Relaxed structures: I4/mmm In(001) on I4/mcm W5Si3(110)

12 cells of In(001) on 4 of W5Si3(110), with [100] along [001]; the film is strained by +2.6% and −0.7% in the plane and −1.8% along its normal. The learned potential PET-MAD placed the film on the substrate, for up to three pairs of terminations. DFT then relaxed up to 6 Å on each side of the interface, with the rest of the substrate held and the rest of the film rigid, and the same atoms of each slab alone.

The interface (In60Si48W80), relaxed in r2SCAN+rVV10:
188
Lattice="-9.8506 0 0 0 -13.57 0 0 0 38.4" pbc="T T F"
Si -8.623 -13.564 7.225
Si -3.698 -13.564 7.225
Si -8.626 -6.784 7.23
Si -6.161 -6.779 7.225
Si -3.7 -6.784 7.23
Si -1.236 -6.779 7.225
Si -6.163 0.001 7.23
Si -1.238 0.001 7.23
W -9.85 -11.542 8.336
W -4.924 -11.542 8.336
Si -7.391 -10.177 8.325
Si -2.465 -10.177 8.325
W -4.929 -8.808 8.338
W -0.004 -8.808 8.338
W -7.387 -4.757 8.336
W -2.462 -4.757 8.336
Si -4.928 -3.392 8.325
Si -0.003 -3.392 8.325
W -7.392 -2.023 8.338
W -2.467 -2.023 8.338
W -7.388 -12.52 9.282
W -2.463 -12.52 9.282
W -7.387 -7.835 9.283
W -2.462 -7.835 9.283
W -4.925 -5.735 9.282
W 0 -5.735 9.282
W -4.925 -1.05 9.283
W 0.001 -1.05 9.283
Si -4.925 -12.474 10.668
Si 0.001 -12.474 10.668
W -8.62 -10.177 10.714
W -6.155 -10.177 10.712
W -3.695 -10.177 10.714
W -1.23 -10.177 10.712
Si -9.847 -7.882 10.668
Si -4.922 -7.882 10.668
Si -7.387 -5.689 10.668
Si -2.462 -5.689 10.668
W -8.618 -3.392 10.712
W -6.157 -3.392 10.714
W -3.693 -3.392 10.712
W -1.232 -3.392 10.714
Si -7.385 -1.097 10.668
Si -2.459 -1.097 10.668
W -7.387 -12.571 12.034
W -2.462 -12.571 12.034
W -7.385 -7.786 12.034
W -2.46 -7.786 12.034
W -4.925 -5.786 12.034
W 0.001 -5.786 12.034
W -9.848 -1.001 12.034
W -4.923 -1.001 12.034
Si -7.388 -10.178 12.952
Si -2.463 -10.178 12.952
Si -4.925 -3.393 12.952
Si 0 -3.393 12.952
W -4.925 -11.541 13.064
W 0 -11.541 13.064
W -4.925 -8.814 13.064
W 0 -8.814 13.064
W -7.388 -4.756 13.064
W -2.463 -4.756 13.064
W -7.388 -2.029 13.064
W -2.463 -2.029 13.064
Si -8.619 -6.785 14.068
Si -6.157 -6.785 14.068
Si -3.694 -6.785 14.068
Si -1.231 -6.785 14.068
Si -8.619 0 14.068
Si -6.157 0 14.068
Si -3.694 0 14.068
Si -1.231 0 14.068
W -7.398 -11.543 15.076
W -2.459 -11.546 15.072
W -7.395 -8.808 15.088
W -2.46 -8.809 15.073
W -9.846 -4.765 15.095
W -4.935 -4.763 15.064
W -9.845 -2.023 15.094
W -4.935 -2.028 15.056
Si -4.918 -10.17 15.166
Si -0.006 -10.178 15.178
Si -7.423 -3.391 15.179
Si -2.429 -3.388 15.153
W -0.002 -12.565 16.135
W -4.928 -12.548 16.116
W -4.931 -7.787 16.124
W 0.001 -7.787 16.129
W -7.392 -5.782 16.137
W -2.465 -5.767 16.101
W -7.393 -0.995 16.134
W -2.461 -1 16.105
W -8.623 -10.177 17.444
W -6.145 -10.166 17.42
W -3.698 -10.161 17.435
Si -2.48 -7.877 17.435
Si -4.954 -5.692 17.444
W -6.15 -3.394 17.407
W -3.671 -3.39 17.372
W -1.226 -3.389 17.439
Si -4.955 -1.09 17.414
Si -7.372 -12.464 17.465
Si -2.463 -12.445 17.453
W -1.221 -10.17 17.452
Si -7.383 -7.872 17.484
Si -9.819 -5.686 17.494
W -8.601 -3.387 17.485
Si -9.827 -1.092 17.492
W -2.463 -5.744 18.792
W -2.48 -1.026 18.762
W -4.872 -12.585 18.855
W -0.047 -12.549 18.895
W -4.913 -7.767 18.891
W -0.044 -7.809 18.862
W -7.415 -5.774 18.912
W -7.402 -0.987 18.877
W -7.382 -11.502 19.736
W -2.471 -8.825 19.713
W -4.834 -4.683 19.681
W -4.852 -2.086 19.654
W -2.485 -11.479 19.757
Si -9.813 -10.171 19.804
Si -4.965 -10.226 19.755
W -7.364 -8.859 19.758
W -0.065 -4.686 19.79
Si -7.267 -3.398 19.788
Si -2.491 -3.375 19.773
W -0.02 -2.086 19.798
In -5.87 -0.063 21.342
In -8.765 -6.874 21.376
In -1.681 -0.207 21.362
In -8.689 -13.399 21.475
In -1.869 -6.513 21.459
In -5.979 -6.446 21.461
In -4.319 -8.716 21.969
In -7.559 -10.232 22.322
In -1.517 -10.032 22.256
In -4.487 -3.158 22.271
In -8.151 -2.916 22.262
In -3.754 -11.99 22.432
In -1.236 -3.179 22.36
In -9.467 -5.284 23.956
In -9.681 -11.703 24.064
In -9.259 -8.388 24.051
In -2.896 -5.059 24.063
In -6.345 -4.501 24.185
In -5.994 -1.042 24.178
In -2.735 -0.919 24.184
In -2.612 -8.086 24.341
In -6.038 -7.735 24.281
In -9.394 -1.181 24.336
In -5.785 -11.165 24.432
In -7.678 -12.857 26.578
In -4.394 -12.857 26.578
In -1.111 -12.857 26.578
In -7.678 -9.465 26.578
In -4.394 -9.465 26.578
In -1.111 -9.465 26.578
In -7.678 -6.072 26.578
In -4.394 -6.072 26.578
In -1.111 -6.072 26.578
In -7.678 -2.679 26.578
In -4.394 -2.679 26.578
In -1.111 -2.679 26.578
In -9.319 -11.166 28.893
In -6.035 -11.166 28.893
In -2.752 -11.166 28.893
In -9.319 -7.774 28.893
In -6.035 -7.774 28.893
In -2.752 -7.774 28.893
In -9.319 -4.381 28.893
In -6.035 -4.381 28.893
In -2.752 -4.381 28.893
In -9.319 -0.989 28.893
In -6.035 -0.989 28.893
In -2.752 -0.989 28.893
In -7.677 -12.858 31.209
In -4.393 -12.858 31.209
In -1.11 -12.858 31.209
In -7.677 -9.466 31.209
In -4.393 -9.466 31.209
In -1.11 -9.466 31.209
In -7.677 -6.073 31.209
In -4.393 -6.073 31.209
In -1.11 -6.073 31.209
In -7.677 -2.681 31.209
In -4.393 -2.681 31.209
In -1.11 -2.681 31.209

The strained slab of I4/mmm In(001) alone (In60), relaxed in r2SCAN+rVV10:
60
Lattice="-9.8506 0 0 0 -13.57 0 0 0 22.4" pbc="T T F"
In -7.605 -12.862 6.339
In -1.038 -12.853 6.332
In -4.324 -12.837 6.337
In -7.606 -9.466 6.331
In -1.036 -9.454 6.341
In -4.318 -9.448 6.33
In -7.615 -6.066 6.334
In -4.328 -6.077 6.331
In -1.044 -6.072 6.337
In -7.606 -2.669 6.338
In -4.322 -2.688 6.334
In -1.036 -2.673 6.331
In -9.251 -11.152 8.736
In -5.968 -11.143 8.739
In -2.684 -11.145 8.739
In -9.249 -7.759 8.743
In -5.971 -7.76 8.734
In -2.686 -7.752 8.746
In -9.254 -4.368 8.736
In -5.97 -4.371 8.738
In -2.686 -4.361 8.737
In -9.252 -0.975 8.745
In -5.961 -0.974 8.74
In -2.685 -0.969 8.729
In -7.618 -12.804 11.208
In -4.334 -12.804 11.208
In -1.05 -12.804 11.208
In -7.618 -9.412 11.208
In -4.334 -9.412 11.208
In -1.05 -9.412 11.208
In -7.618 -6.019 11.208
In -4.334 -6.019 11.208
In -1.05 -6.019 11.208
In -7.618 -2.627 11.208
In -4.334 -2.627 11.208
In -1.05 -2.627 11.208
In -9.258 -11.113 13.523
In -5.975 -11.113 13.523
In -2.691 -11.113 13.523
In -9.258 -7.721 13.523
In -5.975 -7.721 13.523
In -2.691 -7.721 13.523
In -9.258 -4.328 13.523
In -5.975 -4.328 13.523
In -2.691 -4.328 13.523
In -9.258 -0.936 13.523
In -5.975 -0.936 13.523
In -2.691 -0.936 13.523
In -7.616 -12.805 15.839
In -4.333 -12.805 15.839
In -1.049 -12.805 15.839
In -7.616 -9.413 15.839
In -4.333 -9.413 15.839
In -1.049 -9.413 15.839
In -7.616 -6.02 15.839
In -4.333 -6.02 15.839
In -1.049 -6.02 15.839
In -7.616 -2.628 15.839
In -4.333 -2.628 15.839
In -1.049 -2.628 15.839

The interface (In60Si48W80), relaxed in r2SCAN+rVV10:
188
Lattice="-9.8506 0 0 0 -13.57 0 0 0 38.4" pbc="T T F"
Si -6.156 -6.784 6.998
Si -1.23 -6.784 6.998
Si -8.619 0.001 6.998
Si -3.693 0.001 6.998
Si -7.383 -10.178 7.945
Si -2.458 -10.178 7.945
Si -9.846 -3.393 7.945
Si -4.921 -3.393 7.945
W -9.821 -11.556 8.053
W -4.895 -11.556 8.053
W -4.961 -8.8 8.054
W -0.035 -8.8 8.054
W -7.358 -4.771 8.053
W -2.433 -4.771 8.053
W -7.423 -2.015 8.054
W -2.498 -2.015 8.054
W -7.292 -12.548 8.937
W -2.366 -12.548 8.937
W -7.48 -7.807 8.938
W -2.555 -7.807 8.938
W -9.754 -5.763 8.937
W -4.829 -5.763 8.937
W -5.018 -1.022 8.938
W -0.092 -1.022 8.938
Si -9.831 -12.473 10.348
Si -4.906 -12.473 10.348
Si -4.94 -7.88 10.347
Si -0.015 -7.88 10.347
Si -7.368 -5.688 10.348
Si -2.443 -5.688 10.348
Si -7.403 -1.095 10.347
Si -2.478 -1.095 10.347
W -8.612 -10.188 10.359
W -6.16 -10.166 10.363
W -3.686 -10.188 10.359
W -1.234 -10.166 10.363
W -8.622 -3.381 10.363
W -6.149 -3.403 10.359
W -3.697 -3.381 10.363
W -1.224 -3.403 10.359
W -7.388 -12.568 11.689
W -2.463 -12.568 11.689
W -7.385 -7.787 11.69
W -2.46 -7.787 11.69
W -4.926 -5.783 11.689
W 0 -5.783 11.689
W -9.848 -1.002 11.69
W -4.922 -1.002 11.69
Si -7.388 -10.178 12.61
Si -2.463 -10.178 12.61
Si -4.925 -3.393 12.61
Si 0 -3.393 12.61
W -4.925 -11.541 12.722
W 0 -11.541 12.722
W -4.925 -8.814 12.722
W 0 -8.814 12.722
W -7.388 -4.756 12.722
W -2.463 -4.756 12.722
W -7.388 -2.029 12.722
W -2.463 -2.029 12.722
Si -8.619 -6.785 13.726
Si -6.157 -6.785 13.726
Si -3.694 -6.785 13.726
Si -1.231 -6.785 13.726
Si -8.619 0 13.726
Si -6.157 0 13.726
Si -3.694 0 13.726
Si -1.231 0 13.726
W -7.388 -11.541 14.73
W -2.463 -11.541 14.73
W -7.388 -8.814 14.73
W -2.463 -8.814 14.73
W -4.925 -4.756 14.73
W 0 -4.756 14.73
W -4.925 -2.029 14.73
W 0 -2.029 14.73
Si -9.835 -10.181 14.829
Si -4.95 -10.178 14.831
Si -7.389 -3.39 14.84
Si -2.466 -3.389 14.83
W -9.849 -12.567 15.783
W -4.926 -12.565 15.778
W -4.936 -7.787 15.776
W 0.001 -7.791 15.756
W -7.395 -5.778 15.788
W -2.464 -5.771 15.772
W -7.386 -0.998 15.786
W -2.47 -1.002 15.774
Si -7.378 -12.46 17.149
Si -2.462 -12.467 17.119
W -8.626 -10.182 17.109
W -6.154 -10.168 17.123
W -3.701 -10.172 17.066
W -1.226 -10.179 17.073
Si -7.401 -7.883 17.123
Si -2.474 -7.876 17.078
Si -4.923 -5.682 17.11
Si -0.014 -5.675 17.129
W -8.62 -3.388 17.112
W -6.165 -3.402 17.113
W -3.691 -3.398 17.098
W -1.243 -3.388 17.087
Si -4.926 -1.107 17.137
Si -0.005 -1.097 17.113
W -9.81 -12.552 18.526
W -4.892 -12.546 18.512
W -4.964 -7.786 18.506
W -0.042 -7.806 18.476
W -7.378 -5.773 18.534
W -2.419 -5.793 18.521
W -7.398 -1.026 18.515
W -2.515 -1.018 18.512
W -2.466 -8.806 19.342
W -2.469 -11.514 19.407
Si -4.858 -10.157 19.428
Si -0.057 -10.159 19.447
W -7.405 -8.835 19.427
W -4.903 -4.795 19.417
Si -2.444 -3.421 19.435
W -4.906 -2.107 19.447
W -0.035 -2.008 19.404
W -7.404 -11.514 19.486
W -9.842 -4.714 19.452
Si -7.401 -3.392 19.457
Si -1.416 -13.526 20.539
Si -8.851 -6.827 20.52
Si -6 -0.028 20.517
Si -3.537 -6.843 20.562
In -6.194 -6.762 21.137
In -8.609 -0.145 21.136
In -4.066 -11.984 21.766
In -1.476 -5.411 21.797
In -3.133 -1.923 21.808
In -6.11 -9.7 21.918
In -1.834 -9.636 21.906
In -5.885 -3.755 21.929
In -9.077 -3.179 21.93
In -8.839 -10.864 22.015
In -9.023 -7.742 23.032
In -6.048 -0.91 23.101
In -1.331 -13.364 23.322
In -3.766 -7.1 23.356
In -6.611 -6.338 24.219
In -4.029 -4.109 24.244
In -1.202 -2.827 24.243
In -8.391 -13.152 24.312
In -4.183 -9.918 24.285
In -7.582 -3.262 24.522
In -0.894 -10.254 24.568
In -7.444 -9.945 24.64
In -3.997 -13.176 24.678
In -1.088 -6.332 24.702
In -9.117 -11.634 26.824
In -5.834 -11.634 26.824
In -2.55 -11.634 26.824
In -9.117 -8.242 26.824
In -5.834 -8.242 26.824
In -2.55 -8.242 26.824
In -9.117 -4.849 26.824
In -5.834 -4.849 26.824
In -2.55 -4.849 26.824
In -9.117 -1.457 26.824
In -5.834 -1.457 26.824
In -2.55 -1.457 26.824
In -7.474 -13.336 29.139
In -4.191 -13.336 29.139
In -0.907 -13.336 29.139
In -7.474 -9.944 29.139
In -4.191 -9.944 29.139
In -0.907 -9.944 29.139
In -7.474 -6.551 29.139
In -4.191 -6.551 29.139
In -0.907 -6.551 29.139
In -7.474 -3.159 29.139
In -4.191 -3.159 29.139
In -0.907 -3.159 29.139
In -9.116 -11.636 31.454
In -5.832 -11.636 31.454
In -2.549 -11.636 31.454
In -9.116 -8.243 31.454
In -5.832 -8.243 31.454
In -2.549 -8.243 31.454
In -9.116 -4.851 31.454
In -5.832 -4.851 31.454
In -2.549 -4.851 31.454
In -9.116 -1.458 31.454
In -5.832 -1.458 31.454
In -2.549 -1.458 31.454

The interface (In60Si48W80), relaxed in r2SCAN+rVV10:
188
Lattice="-9.8506 0 0 0 -13.57 0 0 0 38.4" pbc="T T F"
Si -7.389 -10.177 7.203
Si -2.464 -10.177 7.203
Si -4.927 -3.392 7.203
Si -0.001 -3.392 7.203
W -9.848 -11.442 7.446
W -4.923 -11.442 7.446
W -4.925 -8.911 7.445
W 0.001 -8.911 7.445
W -7.386 -4.657 7.446
W -2.46 -4.657 7.446
W -7.387 -2.126 7.445
W -2.462 -2.126 7.445
W -7.385 -12.486 8.284
W -2.459 -12.486 8.284
W -7.385 -7.864 8.281
W -2.459 -7.864 8.281
W -9.848 -5.701 8.284
W -4.922 -5.701 8.284
W -9.847 -1.079 8.281
W -4.922 -1.079 8.281
W -8.607 -10.179 9.649
W -6.165 -10.176 9.648
W -3.681 -10.179 9.649
W -1.239 -10.176 9.648
W -8.627 -3.391 9.648
W -6.144 -3.393 9.649
W -3.702 -3.391 9.648
W -1.219 -3.393 9.649
Si -4.926 -12.498 9.664
Si -0.001 -12.498 9.664
Si -9.847 -7.856 9.661
Si -4.921 -7.856 9.661
Si -7.389 -5.713 9.664
Si -2.463 -5.713 9.664
Si -7.384 -1.071 9.661
Si -2.458 -1.071 9.661
W -7.386 -12.556 10.983
W -2.461 -12.556 10.983
W -7.385 -7.799 10.983
W -2.46 -7.799 10.983
W -9.848 -5.771 10.983
W -4.923 -5.771 10.983
W -9.848 -1.014 10.983
W -4.923 -1.014 10.983
Si -7.388 -10.178 11.928
Si -2.463 -10.178 11.928
Si -4.926 -3.393 11.928
Si 0 -3.393 11.928
W -4.924 -11.537 12.023
W 0.001 -11.537 12.023
W -4.925 -8.816 12.021
W 0 -8.816 12.021
W -7.387 -4.752 12.023
W -2.462 -4.752 12.023
W -7.388 -2.031 12.021
W -2.462 -2.031 12.021
Si -8.619 -6.785 13.027
Si -6.157 -6.785 13.027
Si -3.694 -6.785 13.027
Si -1.231 -6.785 13.027
Si -8.619 0 13.027
Si -6.157 0 13.027
Si -3.694 0 13.027
Si -1.231 0 13.027
W -7.388 -11.541 14.031
W -2.463 -11.541 14.031
W -7.388 -8.814 14.031
W -2.463 -8.814 14.031
W -4.925 -4.756 14.031
W 0 -4.756 14.031
W -4.925 -2.029 14.031
W 0 -2.029 14.031
Si -4.925 -10.178 14.143
Si 0 -10.178 14.143
Si -7.388 -3.393 14.143
Si -2.463 -3.393 14.143
W -9.849 -12.566 15.067
W -4.928 -12.573 15.056
W -9.85 -7.784 15.061
W -4.924 -7.781 15.05
W -7.393 -5.78 15.061
W -2.458 -5.785 15.056
W -7.386 -0.994 15.066
W -2.461 -0.999 15.053
Si -7.392 -12.462 16.438
Si -2.452 -12.469 16.414
W -8.62 -10.173 16.417
W -6.149 -10.175 16.421
W -3.695 -10.18 16.399
W -1.227 -10.172 16.405
Si -7.38 -7.88 16.403
Si -2.46 -7.886 16.416
Si -9.848 -5.679 16.431
Si -4.929 -5.682 16.409
W -8.619 -3.386 16.411
W -6.162 -3.389 16.407
W -3.694 -3.391 16.399
W -1.237 -3.392 16.43
Si -4.926 -1.104 16.419
Si -0.002 -1.093 16.41
W -9.839 -12.517 17.8
W -4.933 -12.529 17.772
W -9.85 -7.84 17.804
W -4.919 -7.835 17.785
W -7.402 -5.739 17.784
W -2.453 -5.737 17.778
W -7.393 -1.054 17.811
W -2.451 -1.055 17.792
W -2.462 -11.562 18.742
W -7.396 -8.821 18.709
W -2.469 -8.828 18.744
W -4.933 -4.795 18.739
W -9.843 -2.042 18.722
W -7.381 -11.518 18.8
Si -4.878 -10.167 18.784
Si -0.032 -10.18 18.777
W -9.824 -4.725 18.789
Si -7.371 -3.394 18.781
Si -2.538 -3.395 18.78
W -4.925 -2.043 18.751
Si -3.677 -13.561 19.818
Si -6.163 -13.536 19.829
Si -6.147 -6.816 19.845
Si -3.696 -6.785 19.839
Si -1.21 -6.731 19.816
Si -8.609 -6.804 19.878
Si -8.622 -0.02 19.883
Si -1.236 -0.018 19.86
In -1.754 -10.528 21.289
In -8.609 -10.192 21.319
In -5.476 -3.716 21.28
In -1.504 -3.658 21.302
In -5.693 -10.884 21.355
In -8.455 -3.987 21.453
In -2.035 -7.701 22.116
In -5.044 -0.915 22.093
In -5.191 -7.875 22.161
In -1.898 -0.838 22.344
In -8.38 -0.427 22.512
In -8.461 -7.079 22.557
In -3.546 -5.18 23.034
In -3.618 -11.967 23.378
In -0.443 -12.11 23.956
In -6.949 -9.568 24.084
In -0.653 -5.453 24.072
In -6.742 -2.785 24.104
In -0.207 -9.079 24.316
In -0.042 -2.41 24.302
In -6.456 -12.707 24.433
In -6.33 -5.978 24.403
In -3.491 -9.158 24.477
In -3.404 -2.488 24.509
In -8.283 -11.07 26.673
In -4.999 -11.07 26.673
In -1.716 -11.07 26.673
In -8.283 -7.678 26.673
In -4.999 -7.678 26.673
In -1.716 -7.678 26.673
In -8.283 -4.285 26.673
In -4.999 -4.285 26.673
In -1.716 -4.285 26.673
In -8.283 -0.893 26.673
In -4.999 -0.893 26.673
In -1.716 -0.893 26.673
In -6.64 -12.772 28.988
In -3.356 -12.772 28.988
In -0.073 -12.772 28.988
In -6.64 -9.379 28.988
In -3.356 -9.379 28.988
In -0.073 -9.379 28.988
In -6.64 -5.987 28.988
In -3.356 -5.987 28.988
In -0.073 -5.987 28.988
In -6.64 -2.594 28.988
In -3.356 -2.594 28.988
In -0.073 -2.594 28.988
In -8.281 -11.072 31.304
In -4.998 -11.072 31.304
In -1.714 -11.072 31.304
In -8.281 -7.679 31.304
In -4.998 -7.679 31.304
In -1.714 -7.679 31.304
In -8.281 -4.286 31.304
In -4.998 -4.286 31.304
In -1.714 -4.286 31.304
In -8.281 -0.894 31.304
In -4.998 -0.894 31.304
In -1.714 -0.894 31.304
